Relaxed structures from a DFT study of the gas-phase reaction Si(CH3)3(N(CH3)2) + Si(O)(OSiH3)2 → Si(CH3)3(OSi(OSiH3)2(N(CH3)2)); second reactant: a molecular model of a silanone, surface modeled: silica

They can include metastable forms and fragments. Learned potentials proposed many of the starting structures.

A free molecule (5 C, 21 H, 1 N, 3 O and 4 Si atoms, singlet), relaxed in ωB97X-D3(BJ):
34
pbc="F F F"
C -0.795 -2.611 0.875
H 0.284 -2.511 0.685
H -1.211 -3.282 0.102
H -0.924 -3.104 1.858
N -1.441 -1.311 0.831
C -2.867 -1.352 1.092
H -3.378 -1.987 0.346
H -3.295 -0.343 1.029
H -3.094 -1.764 2.095
Si -0.503 0.091 0.989
O -1.471 1.363 0.666
Si -1.292 2.976 0.919
H -1.957 3.7 -0.192
H 0.15 3.336 0.95
H -1.921 3.364 2.207
O 0.14 0.313 2.481
Si 1.707 0.419 2.963
H 1.712 0.603 4.436
H 2.385 1.576 2.324
H 2.447 -0.825 2.625
O 0.783 0.038 -0.002
Si 1.021 0.081 -1.643
C 0.205 1.614 -2.325
H -0.884 1.587 -2.165
H 0.6 2.521 -1.838
H 0.388 1.707 -3.408
C 0.268 -1.446 -2.404
H 0.382 -1.436 -3.5
H -0.806 -1.504 -2.17
H 0.749 -2.36 -2.022
C 2.863 0.129 -1.91
H 3.303 1.023 -1.439
H 3.346 -0.758 -1.47
H 3.108 0.153 -2.984

The reactants' complex (5 C, 21 H, 1 N, 3 O and 4 Si atoms, singlet), relaxed in ωB97X-D3(BJ):
34
pbc="F F F"
C 0.647 -0.469 1.934
H 0.554 0.283 2.732
H 1.688 -0.523 1.593
H 0.347 -1.451 2.323
N -0.228 -0.111 0.783
C -1.651 -0.3 1.165
H -1.861 0.21 2.115
H -2.302 0.098 0.378
H -1.854 -1.375 1.274
Si 0.128 1.644 0.284
C -0.807 2.696 1.518
H -0.52 3.747 1.348
H -1.899 2.631 1.398
H -0.556 2.46 2.564
C 1.946 1.968 0.421
H 2.49 1.217 -0.17
H 2.147 2.967 -0.002
H 2.305 1.969 1.461
C -0.541 1.94 -1.42
H -1.594 1.64 -1.524
H -0.479 3.022 -1.626
H 0.067 1.408 -2.164
O 1.565 -0.658 -1.249
Si 0.258 -1.215 -0.67
O -1.136 -1.176 -1.53
Si -1.52 -1.091 -3.121
H -2.772 -0.297 -3.24
H -1.767 -2.455 -3.655
H -0.449 -0.438 -3.912
O 0.277 -2.687 0.066
Si 1.591 -3.674 0.186
H 1.145 -4.897 0.904
H 2.115 -4.053 -1.148
H 2.665 -3.028 0.984
